Relaxed surfaces of O13Li8S3 (Fm-3c)

Miller indices refer to the conventional cell with roughly a = 12.4 Å. A slab's termination, or an adsorbate's site, needn't be the most stable one. Unless it was free, the lattice is the bulk crystal's, which may come from another functional.

A (111) slab (32 Li, 52 O and 12 S atoms), relaxed in r2SCAN with the first 40 atoms held:
96
Lattice="9.0096 0 0 -4.5048 7.8025 0 0 0 27.6509" pbc="T T F"
Li 4.505 0.338 11.186
Li 2.545 3.732 11.186
Li 6.464 3.732 11.186
O 1.687 0.043 11.729
O 8.129 1.439 11.729
O 3.699 6.32 11.729
S 0 2.601 11.986
O 4.505 2.601 11.986
S -2.252 6.502 11.986
S 2.252 6.502 11.986
O -0.881 3.763 12.244
O 1.687 5.158 12.244
O -0.806 6.684 12.244
Li 2.545 1.47 12.786
Li 6.464 1.47 12.786
Li 4.505 4.864 12.786
O 0.881 2.456 13.168
O -2.818 5.812 13.168
O 1.937 7.337 13.168
Li 0 5.202 13.265
Li 4.505 2.601 14.386
O 2.567 0.465 14.483
O 7.323 1.991 14.483
O 3.624 5.347 14.483
Li 0 2.939 14.865
Li -1.96 6.333 14.865
Li 1.96 6.333 14.865
O 5.311 1.119 15.407
O 2.818 2.644 15.407
O 5.386 4.04 15.407
S 2.252 1.3 15.665
S 6.757 1.3 15.665
O 0 5.202 15.665
S 4.505 5.202 15.665
O 0.806 1.482 15.922
O -3.624 6.364 15.922
O 2.818 7.759 15.922
Li -1.96 4.07 16.464
Li 1.96 4.07 16.464
Li 0 7.464 16.464
O 3.497 0.156 7.037
O 7.126 2.951 7.037
O 2.892 4.696 7.037
Li 0 5.202 7.079
Li 1.704 0.857 7.799
Li 7.416 1.047 7.799
Li 4.395 5.899 7.799
O 0.847 3.756 7.913
O -1.675 5.191 7.913
O 0.828 6.658 7.913
S 4.466 0.049 8.125
S 6.734 3.843 8.125
S 2.314 3.91 8.125
O 5.402 1.184 8.28
O 2.829 2.533 8.28
O 5.284 4.086 8.28
O 0 0 8.522
Li 0.001 2.619 9.18
Li -2.238 6.492 9.18
Li 2.236 6.494 9.18
Li 4.505 2.601 9.267
O -1.793 3.225 9.405
O 2.608 4.637 9.405
O -0.815 7.743 9.405
Li 0 0 10.537
O 0.885 2.774 10.809
O -2.545 5.649 10.809
O 1.66 7.182 10.809
O 2.845 0.62 16.842
O 7.05 2.154 16.842
O 3.619 5.029 16.842
Li 0 0 17.114
O 5.32 0.06 18.246
O 1.897 3.165 18.246
O 6.298 4.577 18.246
Li 0 5.202 18.384
Li 2.269 1.308 18.471
Li 6.742 1.311 18.471
Li 4.503 5.184 18.471
O 0 0 19.129
O -0.779 3.716 19.371
O 1.676 5.27 19.371
O -0.897 6.619 19.371
S 2.191 3.892 19.526
S -2.229 3.959 19.526
S 0.039 7.753 19.526
O 3.677 1.145 19.738
O 6.18 2.612 19.738
O 3.658 4.046 19.738
Li 0.11 1.904 19.851
Li -2.911 6.755 19.851
Li 2.801 6.946 19.851
Li 4.505 2.601 20.572
O 1.613 3.107 20.614
O -2.621 4.852 20.614
O 1.008 7.646 20.614

A (311) slab (48 Li, 78 O and 18 S atoms), relaxed in r2SCAN with the first 62 atoms held:
144
Lattice="9.0096 0 0 -4.5048 14.9407 0 0 0 27.5059" pbc="T T F"
Li 4.505 4.428 11.289
O 6.191 3.415 11.425
O 7.072 0.629 11.489
Li -1.96 11.457 11.539
Li 1.96 11.457 11.539
O 3.624 10.41 11.693
O 2.818 13.219 11.757
O 1.687 4.439 11.907
O 0.881 7.247 11.971
Li 2.545 6.2 12.125
Li 6.464 6.2 12.125
O 1.937 2.087 12.176
O -1.687 14.242 12.24
O 5.386 12.004 12.444
Li 0 13.229 12.375
Li 4.505 13.759 12.625
O -0.806 3.111 12.658
S 2.252 3.396 12.793
S 6.757 3.396 12.793
O 0 10.866 12.793
S 4.505 10.866 12.793
O 3.699 3.68 12.927
Li 4.505 7.973 12.961
O 5.386 9.728 13.141
Li 0 8.503 13.21
O -1.687 7.49 13.345
O 6.442 4.704 13.409
Li 1.96 0.591 13.46
Li 7.05 0.591 13.46
O 0.881 14.485 13.614
O 6.191 2.353 13.678
O 2.818 8.513 13.828
O 3.624 11.321 13.892
Li -1.96 10.275 14.046
Li 1.96 10.275 14.046
O 2.567 6.162 14.097
O 1.687 3.376 14.161
Li 0 2.363 14.296
O 3.624 1.138 14.365
Li 4.505 2.893 14.545
O 5.311 7.185 14.579
O 0 0 14.713
S 4.505 0 14.713
S -2.252 7.47 14.713
S 2.252 7.47 14.713
O 0.806 7.755 14.848
Li 0 12.048 14.881
Li 4.505 12.577 15.131
O -0.881 13.803 15.062
O -1.937 8.779 15.33
O -2.818 11.564 15.266
Li 2.545 4.666 15.381
Li 6.464 4.666 15.381
O -0.881 3.619 15.535
O -1.687 6.427 15.599
O 1.687 12.588 15.749
O 5.386 0.455 15.813
O 1.937 10.237 16.017
Li -2.545 14.35 15.967
Li 2.545 14.35 15.967
O 2.818 7.451 16.081
Li 4.505 6.438 16.216
Li 0.54 12.711 6.489
O 1.567 11.31 7.257
O -0.278 13.719 7.627
O 3.314 2.511 7.778
Li 3.818 0.504 7.946
O -2.403 10.929 7.853
O 4.526 4.653 8.109
Li -1.583 12.684 8.233
Li 1.068 7.961 8.281
O 0.101 9.647 8.31
S 1.359 10.422 8.393
O 2.434 9.397 8.498
S 4.27 3.284 8.584
O 5.522 2.497 8.695
O 5.303 9.044 8.826
Li 0.889 13.322 8.922
S 5.869 10.409 8.986
O 4.727 11.314 9.303
Li 4.513 6.117 9.417
O 2.79 14.141 9.512
O 0.841 6.723 9.618
O 1.305 11.222 9.668
Li 3.678 9.747 9.835
Li 4.384 13.065 9.821
O 2.851 0.372 10.002
O 3.672 3.437 9.969
O -2.266 10.284 10.201
O -1.836 12.928 10.23
Li 6.275 1.976 10.27
Li 2.445 2.116 10.317
Li -0.402 9.91 10.286
Li 6.051 8.089 10.453
O -0.915 8.1 10.612
S 0.004 6.954 10.807
O 0.788 14.035 10.786
S -2.195 14.232 10.836
S 2.238 14.265 10.876
O -3.674 14.363 10.903
O -0.851 5.77 11.059
O 4.818 6.654 11.194
Li -0.043 4.17 11.341
Li 0.043 6.696 16.165
O 4.192 4.212 16.312
O 0.851 5.096 16.447
O -0.83 11.444 16.603
S 2.267 11.542 16.63
S -0.004 3.912 16.699
S -2.31 11.575 16.67
O 3.716 11.772 16.72
O 0.915 2.766 16.894
Li 2.958 2.777 17.053
Li 0.402 0.956 17.22
Li -2.445 8.75 17.189
Li 2.735 8.89 17.235
O 2.266 0.582 17.305
O -2.668 12.878 17.276
O 5.337 7.429 17.537
O -2.851 10.494 17.504
Li 5.332 1.119 17.671
Li 0.121 12.741 17.685
O 3.2 14.584 17.838
O -0.841 4.143 17.888
O 1.715 11.666 17.994
Li 4.497 4.749 18.089
O -0.223 14.493 18.203
S 3.141 0.457 18.52
Li 3.616 12.484 18.584
O 3.707 1.822 18.68
O 3.488 8.368 18.811
S 4.74 7.582 18.922
O 6.576 1.469 19.008
S 7.651 0.444 19.113
O -0.101 1.219 19.196
Li 7.942 2.904 19.225
Li -2.922 13.123 19.273
O 4.484 6.213 19.397
Li 5.192 10.362 19.56
O 5.695 8.354 19.728
O -2.102 14.877 19.653
O 4.783 12.088 19.879
O 2.938 14.497 20.249
Li 3.965 13.096 21.017

A (211) slab (64 Li, 104 O and 24 S atoms), relaxed in r2SCAN with the first 76 atoms held:
192
Lattice="9.0096 0 0 0 22.0689 0 0 0 27.1509" pbc="T T F"
O 6.191 8.014 11.665
O 2.818 19.049 11.665
O 6.442 10.377 11.81
O 2.567 21.411 11.81
Li 4.505 2.639 11.937
Li 4.505 13.673 11.937
O 3.624 6.698 12.13
O 5.386 17.733 12.13
O 1.687 2.096 12.232
O 7.323 13.131 12.232
Li 0 3.117 12.275
O 0 5.517 12.275
S 4.505 5.517 12.275
Li 0 7.917 12.275
O 1.687 8.938 12.318
Li 0 14.152 12.275
O 0 16.552 12.275
S 4.505 16.552 12.275
Li 0 18.952 12.275
O 7.323 19.973 12.318
O 3.624 4.336 12.42
O 5.386 15.37 12.42
Li 4.505 8.395 12.613
Li 4.505 19.43 12.613
O 6.442 0.658 12.74
O 2.567 11.692 12.74
O 6.191 3.02 12.885
O 2.818 14.055 12.885
O 3.699 1.582 13.394
Li 1.96 4.717 13.406
Li 7.05 4.717 13.406
O 5.386 5.774 13.437
O 5.311 12.616 13.394
Li 1.96 15.752 13.406
Li 7.05 15.752 13.406
O 3.624 16.809 13.437
S 2.252 1.839 13.575
S 6.757 1.839 13.575
S 2.252 12.874 13.575
S 6.757 12.874 13.575
O 8.129 8.938 13.714
Li 2.545 9.995 13.745
Li 6.464 9.995 13.745
O 0.881 19.973 13.714
Li 2.545 21.03 13.745
Li 6.464 21.03 13.745
O 8.204 2.096 13.757
O 0.806 13.131 13.757
O 1.687 0.658 14.266
O 7.323 11.692 14.266
O 1.937 3.02 14.411
O 7.072 14.055 14.411
Li 0 6.317 14.538
Li 0 17.352 14.538
O 0.881 10.377 14.731
O 8.129 21.411 14.731
O 2.818 5.774 14.833
O 6.191 16.809 14.833
Li 4.505 0.561 14.876
O 6.191 1.582 14.919
Li 4.505 6.795 14.876
S 0 9.195 14.876
O 4.505 9.195 14.876
Li 4.505 11.595 14.876
O 2.818 12.616 14.919
Li 4.505 17.83 14.876
S 0 20.23 14.876
O 4.505 20.23 14.876
O 0.881 8.014 15.021
O 8.129 19.049 15.021
Li 0 1.039 15.214
Li 0 12.074 15.214
O 7.072 4.336 15.341
O 1.937 15.37 15.341
O 7.323 6.698 15.486
O 1.687 17.733 15.486
O 5.233 16.652 6.319
Li 8.946 18.213 6.663
O 1.001 16.531 7.093
O 7.342 17.077 7.469
S 5.854 16.883 7.584
O 8.955 19.647 7.728
Li 8.407 15.61 7.999
O 8.071 2.47 8.242
O 5.342 18.097 8.296
O 1.012 12.852 8.357
S 1.714 16.558 8.377
Li 7.503 18.854 8.385
Li 1.57 19.47 8.38
O 2.65 15.423 8.505
O 5.643 15.741 8.548
O 2.512 17.788 8.57
Li 8.708 21.152 8.7
Li 2.86 13.586 8.891
O 8.037 14.096 9.125
Li 5.563 13.975 9.241
Li 4.059 16.581 9.297
S 8.881 2.411 9.42
S 0.029 13.042 9.426
Li 4.415 19.339 9.384
O 0.935 3.444 9.501
Li 0.036 10.132 9.54
O 0.687 16.48 9.464
O 0.434 1.031 9.631
O 6.065 9.466 9.64
O 8.237 11.795 9.642
O 2.839 20.414 9.62
Li 4.558 10.866 9.991
O 4.316 12.77 10.089
O 1.994 7.982 10.153
O 7.361 21.146 10.164
O 1.736 10.374 10.292
O 7.343 18.732 10.28
Li 8.916 4.637 10.57
O 8.036 2.676 10.685
O 8.155 8.93 10.732
O 0.791 13.365 10.671
Li 8.073 16.941 10.75
Li 6.766 12.008 10.843
O 0.807 20.033 10.807
Li 1.814 0.8 10.856
S 6.703 9.203 10.921
Li 2.494 12.177 10.866
S 6.849 19.971 10.917
O 5.376 20.067 10.893
Li 7.567 0.715 11.046
S 2.284 9.174 10.963
S 2.25 20.213 10.973
O 5.386 5.304 11.116
O 3.605 16.316 11.107
O 3.724 9.438 11.178
Li 1.569 16.871 11.184
Li 1.938 6.46 11.269
Li 6.949 6.332 11.43
Li 6.566 8.38 15.721
Li 2.566 8.252 15.882
O 0.78 5.275 15.973
O 8.128 9.408 16.035
Li 2.935 19.91 15.966
O 0.9 20.465 16.044
Li 5.947 13.998 16.105
S 2.22 5.539 16.188
S 6.811 5.509 16.23
S 2.255 16.569 16.178
S 6.665 16.811 16.234
Li 2.011 2.536 16.285
Li 6.749 2.705 16.307
Li 2.69 13.913 16.294
O 3.698 16.748 16.344
O 8.138 16.714 16.258
O 5.359 5.783 16.419
Li 5.442 19.84 16.401
O 3.714 1.348 16.48
O 5.478 12.036 16.466
Li 4.599 10.075 16.581
O 2.769 4.338 16.858
O 6.172 18.05 16.871
O 2.511 6.731 16.998
O 6.153 15.635 16.987
O 0.189 1.942 17.062
Li 8.957 3.847 17.16
O 5.277 2.918 17.509
O 7.45 5.247 17.511
O 4.071 13.681 17.52
O 1.666 16.367 17.531
Li 4.469 4.58 17.611
O 3.57 11.269 17.65
S 4.476 1.67 17.725
S 4.634 12.302 17.731
O 3.818 20.302 17.687
Li 0.089 17.442 17.767
Li 7.952 0.737 17.91
Li 0.446 20.201 17.854
O 5.477 0.616 18.025
Li 1.645 1.127 18.26
Li 4.806 15.629 18.451
O 1.993 18.994 18.581
O 7.871 21.041 18.603
O 1.855 21.359 18.646
O 3.493 1.86 18.794
Li 2.935 17.312 18.771
Li 6.011 17.927 18.766
S 2.791 20.224 18.774
O 5.444 12.242 18.909
O 8.173 18.685 18.855
Li 5.107 21.172 19.152
O 4.559 17.134 19.423
S 7.66 19.898 19.567
O 6.172 19.704 19.682
O 3.504 20.25 20.058
Li 4.568 18.568 20.488
O 8.282 20.13 20.832
